Relaxed point defects in TlSbP2S6 (P21)

Each is one defect in a periodic cell, named by the atoms that it adds and removes. Nearby atoms may have rearranged, and its site needn't be the most stable one. Unless it was free, the lattice is the bulk crystal's, which may come from another functional.

One interstitial Sb atom (P12S36Sb7Tl6, charge -1), loosely relaxed in r2SCAN+rVV10:
61
Lattice="6.5916 7.6665 0.0475 6.3327 0 9.6407 6.8505 -7.6665 -9.5458" pbc="T T T"
P 8.987 -3.881 -7.683
S 6.403 -5.899 -7.408
S 10.695 -3.581 -6.551
P 8.11 -5.518 -6.487
Sb 11.519 -0.496 -6.076
Sb 9.349 -2.058 -4.875
Sb 10.788 -6.054 -4.578
S 8.051 -4.935 -4.574
Sb 10.764 1.808 -4.556
S 13.233 -0.992 -4.394
P 5.333 -1.525 -3.172
S 3.783 -2.861 -3.118
S 10.815 -3.088 -3.031
S 9.51 0.353 -2.841
P 12.314 -1.728 -2.711
S 16.033 0.469 -2.692
S 6.97 -2.294 -2.389
S 6.049 1.546 -2.249
S 12.499 -6.152 -2.067
S 12.477 1.568 -2.124
P 4.639 0.149 -1.888
P 11.261 0.022 -1.751
P 17.787 0.025 -1.695
S 13.799 -2.425 -1.619
S 4.385 -0.512 -0.058
Tl 1.22 0.131 -0.053
S 8.776 3.159 -0.05
Tl 5.445 3.881 -0.056
Tl 11.881 3.982 -0.143
S 8.624 -4.263 0.038
Tl 7.756 0.048 -0.008
S 15.638 -4.549 0.134
S 17.525 -0.663 0.136
S 10.925 -0.578 0.093
Tl 11.823 -3.763 0.207
Tl 14.361 0.164 0.229
P 8.331 -3.55 1.841
P 8.608 3.822 1.782
S 6.984 -2.091 2.136
S 14.073 -2.33 2.236
S 7.317 5.337 2.166
S 12.382 1.77 2.321
S 6.064 1.581 2.366
S 10.369 4.339 2.736
S 10.002 -3.066 2.943
S 2.675 0.63 2.919
S 9.196 0.75 3.1
P 7.776 2.227 3.11
P 14.012 2.526 3.158
S 15.364 1.005 3.352
Sb 8.893 5.414 4.484
S 11.937 -0.652 4.604
Sb 8.371 -1.998 4.71
S 5.215 -0.762 4.656
Sb 10.869 1.649 4.932
S 7.665 3.157 4.952
S 13.771 3.417 5.002
S 10.355 4.537 6.618
P 11.711 6.05 6.569
S 9.271 0.74 6.743
S 13.503 5.542 7.306

One interstitial Sb atom (P12S36Sb7Tl6, charge -3), loosely relaxed in r2SCAN+rVV10:
61
Lattice="6.5916 7.6665 0.0475 6.3327 0 9.6407 6.8505 -7.6665 -9.5458" pbc="T T T"
P 8.685 -3.844 -7.991
S 10.681 -3.609 -7.826
S 6.189 -6.007 -7.148
P 7.945 -5.353 -6.476
S 9.346 -6.853 -6.405
Sb 11.223 -3.282 -5.385
Sb 8.626 -2.083 -4.953
S 7.645 -4.417 -4.641
S 12.284 -0.396 -4.643
Sb 11.205 1.896 -4.413
P 5.269 -1.734 -2.968
S 3.848 -3.128 -2.819
P 11.971 -1.319 -2.774
S 10.431 -2.665 -2.68
S 16.042 0.523 -2.715
S 9.566 0.944 -2.615
S 6.102 1.322 -2.305
S 7.016 -2.272 -2.179
S 12.479 -6.123 -2.01
S 13.612 -2.111 -2.045
S 12.651 1.773 -1.905
P 4.595 0.048 -1.829
P 17.79 0.017 -1.784
P 11.243 0.368 -1.566
Tl 5.869 3.649 -0.348
S 14.761 -4.554 -0.154
Tl 11.762 -3.625 0.043
S 17.586 -0.795 0.012
S 4.313 -0.452 0.048
S 8.709 -4.46 0.069
Tl 1.04 -0.008 0.146
Tl 7.823 -0.004 0.056
Tl 14.569 0.12 0.075
S 10.958 -0.324 0.25
S 8.873 3.031 0.226
Tl 11.836 3.986 0.15
P 8.648 -3.807 1.929
P 8.467 3.773 2.041
S 7.083 5.204 2.128
S 7.259 -2.339 2.212
S 13.939 -2.201 2.224
S 5.991 1.437 2.349
S 12.683 1.528 2.48
S 10.315 -3.272 2.889
S 10.17 4.303 3.048
S 9.145 0.63 3.153
P 7.667 2.084 3.28
P 14.368 2.245 3.272
S 15.841 0.821 3.372
S 5.768 -1.24 4.587
Sb 8.24 -2.053 4.716
S 11.773 -0.927 4.746
Sb 4.495 1.52 4.762
Sb 10.918 1.498 4.947
Sb 9.142 5.937 4.862
S 7.323 2.709 5.118
S 14.094 3.149 5.101
S 10.375 4.569 6.626
P 11.861 5.986 6.555
S 9.269 0.716 6.799
S 13.627 5.513 7.434

One interstitial Sb atom (P12S36Sb7Tl6, charge +2, atomic moments summing to 0.5 μB), loosely relaxed in r2SCAN+rVV10:
61
Lattice="6.5916 7.6665 0.0475 6.3327 0 9.6407 6.8505 -7.6665 -9.5458" pbc="T T T"
P 8.84 -3.846 -7.648
S 6.31 -6.142 -7.165
S 10.49 -3.28 -6.567
S 9.488 -6.948 -6.402
P 8.024 -5.499 -6.391
Sb 8.768 -2.237 -4.875
S 12.138 -0.758 -4.909
Sb 11.239 -5.968 -4.677
S 7.788 -4.583 -4.556
Sb 11.201 1.635 -4.557
S 4.002 -3.051 -3.069
P 5.416 -1.581 -3.12
P 11.861 -1.631 -3.061
S 10.413 -3.05 -2.969
S 9.592 0.667 -2.783
S 16.058 0.483 -2.454
S 13.511 -2.597 -2.373
S 7.164 -2.216 -2.391
S 6.08 1.491 -2.198
S 12.698 1.442 -2.132
S 12.642 -6.026 -2.04
P 4.69 0.069 -1.805
P 11.262 0.071 -1.744
P 17.932 0.197 -1.655
Sb 15.596 -1.673 -0.918
Tl 5.525 3.686 -0.074
S 4.489 -0.586 0.036
S 8.855 3.303 0.007
Tl 11.99 3.992 -0.022
S 8.711 -4.347 0.133
S 11.035 -0.597 0.089
Tl 1.377 -0.001 0.062
Tl 7.873 0.002 0.085
S 15.504 -4.578 0.172
Tl 11.82 -3.848 0.168
S 17.761 -0.614 0.194
Tl 13.988 0.58 0.506
P 8.589 3.876 1.85
P 8.494 -3.674 1.976
S 13.808 -2.377 2.194
S 7.125 5.276 2.238
S 7.12 -2.246 2.325
S 6.141 1.531 2.303
S 12.549 1.816 2.622
S 10.202 4.571 2.95
S 10.208 -3.134 2.978
S 9.307 0.755 3.097
P 7.845 2.177 3.099
S 15.736 0.835 3.232
P 14.356 2.343 3.336
Sb 8.386 5.485 4.467
Sb 8.605 -2.129 4.741
S 5.37 -0.667 4.694
S 11.913 -0.678 4.664
S 7.653 3.06 4.96
Sb 10.891 1.645 5.059
S 14.213 3.194 5.193
P 11.799 6.188 6.627
S 9.308 0.631 6.842
S 10.255 4.774 6.802
S 13.496 5.47 7.354

One interstitial Sb atom (P12S36Sb7Tl6, charge +4, atomic moments summing to 0.7 μB), loosely relaxed in r2SCAN+rVV10:
61
Lattice="6.5916 7.6665 0.0475 6.3327 0 9.6407 6.8505 -7.6665 -9.5458" pbc="T T T"
P 8.649 -3.55 -7.662
S 6.225 -5.981 -7.102
S 10.534 -3.26 -6.907
S 9.48 -6.702 -6.621
P 7.943 -5.253 -6.403
S 12.21 -0.722 -4.932
Sb 11.177 1.621 -4.597
S 7.82 -4.567 -4.486
Sb 11.257 -5.993 -4.258
Sb 8.649 -2.038 -4.272
P 12.029 -1.57 -3.067
S 3.957 -2.984 -2.964
P 5.356 -1.561 -3.032
S 10.573 -3.059 -2.948
S 9.549 0.518 -2.831
S 16.08 0.616 -2.738
S 13.731 -2.291 -2.307
S 7.139 -2.244 -2.227
S 6.201 1.526 -2.13
S 12.575 1.533 -2.116
S 12.515 -6.221 -2.012
P 11.265 0.052 -1.752
P 4.709 0.21 -1.809
P 17.718 -0.037 -1.652
Tl 5.917 4.13 -0.397
S 8.738 -4.354 0.061
S 15.202 -4.439 0.141
Tl 11.827 -3.725 0.086
S 17.506 -0.8 0.139
S 11.06 -0.612 0.084
S 4.376 -0.375 0.094
Tl 8.018 -0.043 0.14
S 8.742 3.25 0.089
Tl 11.911 3.752 0.128
Tl 1.024 -0.001 0.228
Tl 14.361 0.141 0.176
Sb 4.161 2.285 1.216
P 8.533 -3.749 1.911
P 8.494 3.901 1.945
S 13.664 -2.142 2.231
S 7.125 -2.335 2.321
S 6.99 5.209 2.269
S 6.264 1.227 2.526
S 12.661 1.616 2.542
S 10.229 -3.128 2.936
S 10.15 4.525 2.958
S 15.83 0.748 3.186
S 9.375 0.791 3.175
P 7.904 2.189 3.248
P 14.435 2.232 3.254
Sb 8.567 -2.175 4.582
S 5.295 -0.681 4.68
S 12.037 -0.71 4.763
Sb 8.49 5.39 4.819
Sb 11.135 1.702 5.01
S 7.547 3.029 5.095
S 14.304 3.112 5.121
P 11.658 6.053 6.533
S 10.295 4.53 6.578
S 9.401 0.804 6.799
S 13.456 5.513 7.285

One interstitial Sb atom (P12S36Sb7Tl6, charge -2, atomic moments summing to 0.5 μB), loosely relaxed in r2SCAN+rVV10:
61
Lattice="6.5916 7.6665 0.0475 6.3327 0 9.6407 6.8505 -7.6665 -9.5458" pbc="T T T"
P 8.695 -3.857 -7.966
S 10.685 -3.588 -7.821
S 6.213 -5.993 -7.123
S 9.393 -6.831 -6.449
P 7.982 -5.365 -6.446
Sb 11.227 -3.229 -5.388
Sb 8.615 -2.08 -4.956
Sb 11.34 -6.066 -4.732
S 12.339 -0.376 -4.652
S 7.688 -4.435 -4.61
Sb 11.25 1.912 -4.406
P 5.255 -1.717 -2.99
S 3.792 -3.09 -2.906
P 12.014 -1.303 -2.79
S 16.11 0.545 -2.82
S 10.48 -2.65 -2.681
S 9.601 0.936 -2.645
S 6.111 1.315 -2.288
S 6.973 -2.315 -2.186
S 12.517 -6.14 -2.051
S 13.677 -2.089 -2.078
S 12.66 1.806 -1.923
P 4.598 0.046 -1.819
P 17.799 0.02 -1.792
P 11.272 0.377 -1.582
Tl 5.845 3.628 -0.34
S 14.758 -4.554 -0.133
Tl 11.79 -3.612 0.047
S 17.556 -0.746 0.013
S 8.732 -4.431 0.087
S 4.323 -0.473 0.052
Tl 1.062 0.004 0.132
Tl 7.836 -0.043 0.06
Tl 14.557 0.137 0.107
Tl 11.824 3.974 0.128
S 10.997 -0.316 0.233
S 8.868 3.04 0.208
P 8.571 -3.798 1.939
P 8.486 3.754 2.027
S 7.159 -2.36 2.226
S 7.141 5.22 2.187
S 13.929 -2.219 2.254
S 6.022 1.442 2.346
S 12.674 1.506 2.494
S 10.198 -3.18 2.972
S 9.177 0.629 3.144
S 10.188 4.281 3.065
P 7.694 2.07 3.267
P 14.358 2.224 3.279
S 15.858 0.835 3.361
S 5.615 -1.208 4.61
Sb 8.245 -2.102 4.678
S 11.786 -0.902 4.738
Sb 8.908 5.641 4.849
Sb 10.913 1.502 4.968
S 7.405 2.751 5.105
S 14.067 3.142 5.105
P 11.835 5.977 6.574
S 10.332 4.549 6.669
S 9.273 0.717 6.816
S 13.588 5.464 7.417

One interstitial P atom (P13S36Sb6Tl6, charge +1), loosely relaxed in r2SCAN+rVV10:
61
Lattice="6.5916 7.6665 0.0475 6.3327 0 9.6407 6.8505 -7.6665 -9.5458" pbc="T T T"
P 8.98 -3.758 -7.711
S 6.324 -5.864 -7.112
S 10.924 -3.578 -6.837
S 9.45 -6.836 -6.392
P 8.105 -5.305 -6.36
P 10.612 -1.491 -6.325
S 12.228 -0.864 -5.06
Sb 11.225 1.964 -4.69
S 7.916 -4.366 -4.557
Sb 8.648 -1.813 -4.633
Sb 11.235 -6.032 -4.492
S 3.859 -3.119 -3.054
P 11.968 -1.656 -3.05
S 10.44 -2.974 -3.022
P 5.304 -1.659 -3.032
S 9.625 0.738 -2.965
S 16.157 0.659 -2.771
S 12.749 1.491 -2.441
S 13.682 -2.288 -2.305
S 6.962 -2.333 -2.166
S 6.042 1.376 -2.155
S 12.616 -6.145 -2.069
P 11.314 0.152 -1.933
P 4.58 0.025 -1.771
P 17.822 0.076 -1.7
Tl 5.436 3.802 -0.162
S 11.117 -0.367 -0.053
S 8.802 3.191 0.01
S 15.369 -4.439 0.097
S 8.775 -4.241 0.086
Tl 12.012 -3.657 0.116
S 4.32 -0.627 0.061
S 17.55 -0.6 0.12
Tl 7.893 -0.003 0.059
Tl 1.207 0.08 0.134
Tl 14.456 0.292 0.084
Tl 11.912 3.825 0.067
P 8.569 3.82 1.847
P 8.461 -3.62 1.92
S 7.197 5.266 2.2
S 7.082 -2.194 2.268
S 14.201 -2.104 2.286
S 6.115 1.472 2.372
S 12.604 1.604 2.514
S 10.253 4.403 2.91
S 10.137 -3.101 3.015
S 9.284 0.715 3.129
S 15.821 1.018 3.12
P 7.823 2.147 3.128
P 14.283 2.383 3.238
S 5.314 -0.71 4.646
Sb 8.62 5.379 4.61
S 11.862 -0.808 4.724
Sb 8.47 -2.11 4.764
S 7.62 3.049 4.989
Sb 10.946 1.574 5.064
S 14.044 3.214 5.107
S 10.319 4.591 6.569
P 11.72 6.077 6.562
S 9.266 0.658 6.81
S 13.47 5.49 7.331

One interstitial P atom (P13S36Sb6Tl6, charge +3), relaxed in r2SCAN+rVV10:
61
Lattice="6.5916 7.6665 0.0475 6.3327 0 9.6407 6.8505 -7.6665 -9.5458" pbc="T T T"
P 8.57 -3.549 -7.669
S 6.198 -6.014 -7.142
S 10.551 -3.45 -7.031
S 9.489 -6.587 -6.729
P 7.861 -5.225 -6.384
S 12.144 -0.759 -4.967
Sb 11.184 1.62 -4.692
S 7.745 -4.529 -4.512
Sb 11.435 -5.986 -4.332
Sb 8.656 -1.846 -4.169
P 5.353 -1.588 -3.079
P 12.013 -1.574 -3.077
S 10.551 -3.052 -2.975
S 3.984 -3.046 -3.044
S 9.499 0.509 -2.87
S 16.175 0.716 -2.786
S 13.716 -2.248 -2.311
S 7.131 -2.256 -2.218
S 6.174 1.445 -2.154
S 12.505 1.539 -2.154
S 12.641 -6.204 -2.08
P 11.226 0.041 -1.774
P 4.7 0.109 -1.78
P 17.788 0.025 -1.697
Tl 5.729 3.942 -0.304
S 8.728 -4.319 0.035
Tl 11.769 -3.743 0.033
S 4.409 -0.568 0.048
S 11.004 -0.618 0.057
S 17.547 -0.628 0.123
Tl 1.144 -0.214 0.104
Tl 14.404 0.235 0.051
S 8.795 3.264 0.095
Tl 11.866 3.802 0.118
S 15.268 -4.574 0.206
Tl 7.91 0.053 0.208
P 3.768 2.35 1.364
P 8.52 -3.725 1.893
P 8.546 3.885 1.949
S 13.708 -2.051 2.109
S 7.116 -2.316 2.305
S 7.09 5.245 2.315
S 6.189 1.449 2.5
S 12.646 1.607 2.492
S 10.211 -3.128 2.921
S 10.222 4.497 2.97
S 15.804 0.763 3.138
S 9.361 0.772 3.175
P 7.896 2.184 3.24
P 14.397 2.246 3.211
Sb 8.534 -2.162 4.608
S 5.296 -0.704 4.639
S 12.061 -0.728 4.724
Sb 8.58 5.41 4.739
Sb 11.098 1.672 5.057
S 7.648 3.055 5.103
S 14.259 3.111 5.085
P 11.717 6.064 6.538
S 10.303 4.585 6.603
S 9.399 0.721 6.795
S 13.489 5.48 7.26

One interstitial P atom (P13S36Sb6Tl6, charge +5), loosely relaxed in r2SCAN+rVV10:
61
Lattice="6.5916 7.6665 0.0475 6.3327 0 9.6407 6.8505 -7.6665 -9.5458" pbc="T T T"
P 8.85 -3.8 -7.802
S 6.334 -5.969 -7.111
S 10.71 -3.286 -6.801
P 8.129 -5.422 -6.425
S 12.245 -0.728 -4.908
Sb 11.27 1.681 -4.667
S 8.171 -4.591 -4.549
Sb 10.801 -5.97 -4.394
Sb 8.736 -1.796 -4.174
P 5.423 -1.541 -3.052
S 4.057 -2.996 -2.995
P 12.033 -1.524 -3.021
S 10.585 -2.98 -2.876
S 9.592 0.581 -2.859
S 15.964 0.373 -2.76
S 13.745 -2.283 -2.246
S 7.199 -2.231 -2.226
S 6.036 1.647 -2.053
S 12.611 1.592 -2.144
S 12.297 -6.198 -1.814
P 17.68 -0.115 -1.67
P 4.648 0.124 -1.749
P 11.305 0.131 -1.732
Tl 4.786 3.872 -0.922
S 15.449 -4.572 -0.002
S 17.368 -1.1 0.031
Tl 1.211 -0.037 0.012
S 8.75 3.223 0.026
S 8.785 -4.311 0.08
S 4.414 -0.521 0.074
S 11.059 -0.515 0.102
Tl 7.97 -0.039 0.15
Tl 11.894 3.837 0.147
Tl 11.874 -3.704 0.208
Tl 14.339 0.212 0.227
P 5.442 3.599 1.672
P 8.603 3.926 1.828
P 8.55 -3.726 1.928
S 6.821 5.104 2.118
S 14.016 -2.274 2.193
S 7.124 -2.337 2.37
S 6.126 1.7 2.371
S 12.682 1.624 2.553
S 10.032 4.898 2.797
S 10.234 -3.105 2.984
S 2.667 0.731 3.08
S 9.249 0.8 3.131
S 15.89 0.772 3.154
P 14.46 2.236 3.261
P 7.963 2.33 3.262
Sb 8.55 -2.216 4.643
S 12.152 -0.683 4.742
S 5.513 -0.477 4.709
Sb 11.122 1.633 4.997
Sb 8.309 5.6 5.029
S 7.552 3.098 5.094
S 14.323 3.066 5.148
S 10.38 4.599 6.175
P 11.79 6.138 6.45
S 9.371 0.672 6.753
S 13.317 5.275 7.414

One interstitial P atom (P13S36Sb6Tl6, charge -1), loosely relaxed in r2SCAN+rVV10:
61
Lattice="6.5916 7.6665 0.0475 6.3327 0 9.6407 6.8505 -7.6665 -9.5458" pbc="T T T"
P 8.661 -3.384 -7.721
S 6.354 -5.915 -7.176
P 9.883 -6.225 -6.718
S 10.367 -2.869 -6.671
P 8.021 -5.081 -6.45
Sb 8.77 -1.936 -4.853
S 12.322 -0.578 -4.918
Sb 11.391 -5.935 -4.583
S 7.715 -4.235 -4.585
Sb 11.311 1.761 -4.61
S 10.523 -2.889 -3.092
P 11.999 -1.474 -3.064
S 3.993 -3.024 -3.003
P 5.439 -1.588 -3.024
S 16.206 0.724 -2.897
S 9.617 0.813 -2.852
S 7.154 -2.229 -2.231
S 13.632 -2.212 -2.23
S 6.099 1.516 -2.112
S 12.694 1.626 -2.147
S 12.593 -6.075 -1.889
P 4.727 0.079 -1.756
P 11.281 0.216 -1.806
P 17.798 0.15 -1.689
Tl 5.234 3.873 -0.063
S 11.027 -0.42 0.032
Tl 1.301 0.197 -0.032
S 8.747 -4.274 0.124
S 15.227 -4.038 0.081
Tl 11.888 -3.631 0.051
S 4.449 -0.583 0.066
S 17.443 -0.585 0.106
Tl 7.861 -0.017 0.089
Tl 14.411 0.168 0.103
S 8.787 3.105 0.12
Tl 11.897 3.901 0.094
P 8.506 -3.668 1.97
P 8.527 3.612 1.994
S 13.619 -1.971 2.284
S 7.094 -2.272 2.354
S 7.015 4.906 2.41
S 6.16 1.343 2.455
S 12.668 1.628 2.528
S 8.939 7.211 2.732
S 10.182 -3.084 3.023
S 10.2 4.227 3.038
S 9.387 0.546 3.179
S 15.878 0.904 3.181
P 7.875 1.937 3.283
P 14.388 2.301 3.275
Sb 8.527 5.455 4.574
S 5.422 -0.669 4.716
Sb 8.522 -2.135 4.764
S 12.025 -0.699 4.773
Sb 10.917 1.626 5.069
S 7.762 2.732 5.131
S 14.163 3.157 5.141
S 10.365 4.661 6.639
P 11.755 6.128 6.635
S 9.361 0.64 6.862
S 13.476 5.504 7.447

One interstitial P atom (P13S36Sb6Tl6, charge -3), loosely relaxed in r2SCAN+rVV10:
61
Lattice="6.5916 7.6665 0.0475 6.3327 0 9.6407 6.8505 -7.6665 -9.5458" pbc="T T T"
P 8.722 -3.705 -7.681
S 6.205 -5.991 -7.157
S 10.401 -3.107 -6.627
S 9.409 -6.826 -6.546
P 8.005 -5.442 -6.443
Sb 8.729 -2.193 -4.887
S 12.212 -0.729 -4.847
S 7.782 -4.541 -4.57
Sb 11.115 1.6 -4.638
Sb 11.374 -5.633 -4.364
S 4.116 -3.027 -3.277
P 5.545 -1.618 -3.056
S 10.455 -3.022 -2.971
P 11.902 -1.561 -2.968
S 9.46 0.697 -2.838
S 15.998 0.364 -2.65
S 7.186 -2.297 -2.152
S 12.558 1.495 -2.094
S 12.408 -5.924 -2.044
S 13.508 -2.21 -2.039
S 5.854 1.527 -1.982
P 4.603 -0.013 -1.848
P 11.113 0.121 -1.767
P 17.735 0.102 -1.712
S 4.171 -0.814 -0.091
Tl 5.389 4.048 -0.121
S 8.683 3.161 -0.002
Tl 11.812 3.802 -0.048
S 8.709 -4.539 0.058
S 15.337 -4.215 0.09
S 10.824 -0.491 0.071
S 17.692 -0.513 0.149
Tl 14.437 0.003 0.089
Tl 1.245 0.279 0.076
Tl 11.791 -3.634 0.153
Tl 7.583 0.143 0.206
P 8.306 3.889 1.814
P 8.456 -3.921 1.907
S 5.609 1.782 1.872
S 7.261 5.6 1.975
S 7.098 -2.442 2.231
S 13.663 -2.284 2.352
S 12.631 1.447 2.397
S 10.151 4.199 2.8
S 10.163 -3.37 2.917
P 7.246 2.265 2.992
S 9.545 0.004 3.085
S 15.791 0.687 3.161
P 14.298 2.125 3.29
Sb 8.667 -1.906 4.44
P 6.478 3.599 4.51
S 5.649 -0.299 4.664
Sb 10.788 1.362 4.693
Sb 9.078 5.489 4.722
S 12.4 -0.632 4.857
S 14.13 2.95 5.084
S 8.24 3.349 5.665
S 10.913 4.708 6.256
P 12.076 6.368 6.538
S 9.297 0.369 6.589
S 13.681 5.706 7.461

One interstitial P atom (P13S36Sb6Tl6, charge +2, atomic moments summing to 0.5 μB), loosely relaxed in r2SCAN+rVV10:
61
Lattice="6.5916 7.6665 0.0475 6.3327 0 9.6407 6.8505 -7.6665 -9.5458" pbc="T T T"
P 8.627 -3.389 -7.592
S 6.245 -5.965 -7.232
S 9.534 -6.517 -6.837
S 10.344 -2.899 -6.681
P 7.898 -5.18 -6.501
S 12.262 -0.656 -4.941
S 7.801 -4.543 -4.572
Sb 8.757 -2.093 -4.567
Sb 11.14 1.646 -4.577
Sb 11.518 -5.937 -4.403
S 4.006 -3.099 -3.076
S 10.616 -3.046 -3.074
P 5.434 -1.663 -3.074
P 12.051 -1.543 -3.095
S 9.54 0.566 -2.856
S 16.218 0.771 -2.829
S 7.184 -2.311 -2.296
S 13.751 -2.222 -2.31
S 12.69 -6.162 -2.12
S 12.592 1.533 -2.143
S 6.067 1.425 -2.015
P 11.247 0.072 -1.792
P 4.699 -0.04 -1.749
P 17.816 0.095 -1.727
Tl 11.747 -3.728 0.013
S 4.432 -0.856 0.038
S 11.005 -0.593 0.035
Tl 5.588 4.003 -0.026
S 8.716 -4.371 0.078
S 17.556 -0.519 0.109
Tl 1.107 -0.257 0.057
Tl 14.374 0.181 0.143
S 8.782 3.273 0.103
Tl 11.921 3.734 0.087
S 15.232 -4.335 0.208
Tl 7.873 -0.009 0.2
P 3.479 1.919 0.831
P 8.497 -3.758 1.93
P 8.581 3.903 1.953
S 13.491 -2.106 2.175
S 7.101 -2.348 2.332
S 7.139 5.279 2.343
S 6.161 1.572 2.48
S 12.614 1.601 2.55
S 10.196 -3.168 2.944
S 10.255 4.49 2.987
S 15.794 0.746 3.185
S 9.34 0.751 3.188
P 7.903 2.194 3.219
P 14.375 2.218 3.256
S 5.342 -0.687 4.637
Sb 8.565 -2.202 4.671
S 12.03 -0.714 4.747
Sb 8.63 5.448 4.764
Sb 11.016 1.609 5.133
S 7.712 3.068 5.098
S 14.248 3.086 5.129
P 11.736 6.094 6.55
S 10.318 4.623 6.631
S 9.362 0.572 6.858
S 13.464 5.452 7.306

One interstitial P atom (P13S36Sb6Tl6, charge +4, atomic moments summing to 0.7 μB), relaxed in r2SCAN+rVV10:
61
Lattice="6.5916 7.6665 0.0475 6.3327 0 9.6407 6.8505 -7.6665 -9.5458" pbc="T T T"
P 8.805 -3.776 -7.747
S 6.301 -5.962 -7.088
S 10.643 -3.258 -6.696
S 9.478 -6.892 -6.437
P 8.083 -5.387 -6.379
S 12.252 -0.716 -4.9
Sb 11.257 1.668 -4.645
S 8.057 -4.571 -4.495
Sb 10.859 -5.952 -4.38
Sb 8.702 -1.885 -4.2
P 5.393 -1.617 -3.069
S 4.014 -3.064 -3.002
P 12.042 -1.527 -3.019
S 10.585 -2.985 -2.876
S 16 0.419 -2.752
S 9.589 0.567 -2.842
S 13.754 -2.276 -2.26
S 7.17 -2.273 -2.225
S 6.184 1.449 -2.169
S 12.612 1.581 -2.122
S 12.354 -6.142 -1.898
P 4.701 0.071 -1.774
P 17.728 -0.059 -1.676
P 11.299 0.12 -1.728
Tl 4.935 3.812 -0.971
S 17.459 -0.972 0.045
S 8.693 3.204 0.01
S 15.39 -4.54 0.081
S 8.769 -4.316 0.078
S 4.452 -0.53 0.062
S 11.057 -0.527 0.107
Tl 1.197 0.031 0.051
Tl 11.912 -3.695 0.207
Tl 7.971 -0.057 0.175
Tl 14.379 0.166 0.219
Tl 11.875 3.8 0.168
P 5.324 3.552 1.742
P 8.519 3.915 1.807
P 8.542 -3.729 1.927
S 6.744 5.068 2.117
S 13.966 -2.244 2.253
S 7.108 -2.349 2.371
S 6.123 1.685 2.444
S 12.692 1.597 2.549
S 9.958 4.939 2.73
S 10.227 -3.118 2.965
S 9.269 0.811 3.13
S 15.888 0.77 3.166
P 14.46 2.231 3.256
P 7.966 2.318 3.276
S 5.463 -0.424 4.638
Sb 8.555 -2.208 4.662
S 12.087 -0.773 4.714
Sb 11.187 1.6 5.048
Sb 8.373 5.61 4.953
S 7.604 3.128 5.102
S 14.313 3.075 5.138
S 10.424 4.655 6.116
P 11.811 6.204 6.411
S 9.419 0.699 6.777
S 13.434 5.437 7.274

One interstitial P atom (P13S36Sb6Tl6, charge -2, atomic moments summing to 0.6 μB), loosely relaxed in r2SCAN+rVV10:
61
Lattice="6.5916 7.6665 0.0475 6.3327 0 9.6407 6.8505 -7.6665 -9.5458" pbc="T T T"
P 8.761 -3.724 -7.701
S 6.224 -5.977 -7.181
S 10.426 -3.119 -6.641
S 9.418 -6.869 -6.535
P 8.027 -5.453 -6.462
Sb 8.718 -2.191 -4.898
S 12.217 -0.687 -4.885
S 7.816 -4.552 -4.59
Sb 11.154 1.65 -4.625
Sb 11.284 -5.717 -4.319
S 4.017 -3.094 -3.182
P 5.459 -1.684 -3.117
S 10.482 -2.986 -2.994
P 11.93 -1.527 -3.011
S 9.508 0.726 -2.831
S 16.015 0.392 -2.621
S 7.18 -2.309 -2.307
S 13.567 -2.18 -2.123
S 5.966 1.443 -2.075
S 12.609 1.521 -2.11
S 12.421 -5.957 -2.028
P 4.659 -0.047 -1.853
P 11.172 0.145 -1.774
P 17.747 0.083 -1.669
Tl 5.38 3.975 -0.162
S 4.272 -0.796 -0.064
S 8.721 -4.451 0.05
S 8.773 3.144 0.026
Tl 11.853 3.827 -0.042
S 15.358 -4.251 0.071
Tl 11.853 -3.629 0.106
S 10.916 -0.492 0.065
Tl 7.731 0.029 0.069
Tl 14.427 0.038 0.147
Tl 1.284 0.255 0.086
S 17.683 -0.572 0.174
P 8.361 3.919 1.804
P 8.469 -3.827 1.891
S 5.748 1.614 1.873
S 7.184 5.526 1.929
S 7.079 -2.375 2.25
S 13.693 -2.306 2.319
S 12.625 1.538 2.413
S 10.169 -3.2 2.883
S 10.111 4.28 2.898
P 7.261 2.313 2.951
S 9.206 0.333 3.155
S 15.79 0.769 3.172
P 14.308 2.207 3.264
Sb 8.578 -1.968 4.469
P 6.494 3.452 4.58
S 12.114 -0.764 4.704
S 5.588 -0.356 4.689
Sb 10.694 1.416 4.782
Sb 8.934 5.442 4.875
S 14.156 3.087 5.064
S 8.252 3.211 5.744
S 10.831 4.694 6.345
P 12.038 6.332 6.566
S 9.3 0.382 6.692
S 13.67 5.657 7.435

One interstitial S atom (P12S37Sb6Tl6, charge +2), loosely relaxed in r2SCAN+rVV10:
61
Lattice="6.5916 7.6665 0.0475 6.3327 0 9.6407 6.8505 -7.6665 -9.5458" pbc="T T T"
P 8.908 -3.731 -7.656
S 6.238 -5.846 -6.996
S 10.895 -3.603 -6.793
S 9.393 -6.796 -6.337
P 8.044 -5.281 -6.292
S 10.645 -1.58 -6.188
S 12.256 -1.016 -5.068
Sb 11.112 2.23 -4.69
S 7.795 -4.359 -4.474
Sb 11.262 -6.058 -4.418
Sb 8.47 -1.849 -4.367
S 3.838 -3.057 -3.007
S 10.391 -3.039 -2.991
P 11.919 -1.712 -3.037
P 5.278 -1.622 -3.036
S 9.576 0.735 -2.99
S 16.152 0.629 -2.742
S 12.707 1.456 -2.568
S 13.631 -2.322 -2.286
S 7.001 -2.283 -2.19
S 6.065 1.397 -2.147
S 12.606 -6.193 -2.033
P 11.27 0.141 -1.995
P 4.596 0.06 -1.755
P 17.805 0.029 -1.658
S 11.128 -0.323 -0.09
Tl 5.425 3.787 -0.138
Tl 14.434 0.276 0.033
S 8.811 3.146 0.02
S 8.777 -4.18 0.068
S 4.33 -0.622 0.061
Tl 7.923 0.017 0.101
Tl 11.887 3.732 0.054
S 15.317 -4.441 0.166
Tl 12.001 -3.614 0.187
S 17.533 -0.656 0.155
Tl 1.202 0.076 0.199
P 8.466 -3.608 1.912
P 8.573 3.774 1.859
S 7.214 5.23 2.204
S 7.041 -2.221 2.307
S 14.211 -2.05 2.339
S 6.095 1.453 2.4
S 12.662 1.568 2.5
S 10.26 4.351 2.922
S 10.122 -3.018 3.017
S 15.932 1.074 3.072
S 9.286 0.694 3.164
P 7.81 2.118 3.151
P 14.346 2.35 3.201
Sb 8.637 5.35 4.611
Sb 8.356 -2.062 4.71
S 5.268 -0.752 4.67
S 11.923 -0.8 4.734
S 7.611 3.034 5.005
Sb 10.972 1.617 5.09
S 14.155 3.161 5.092
S 10.292 4.546 6.599
P 11.696 6.033 6.592
S 9.292 0.689 6.808
S 13.457 5.451 7.334
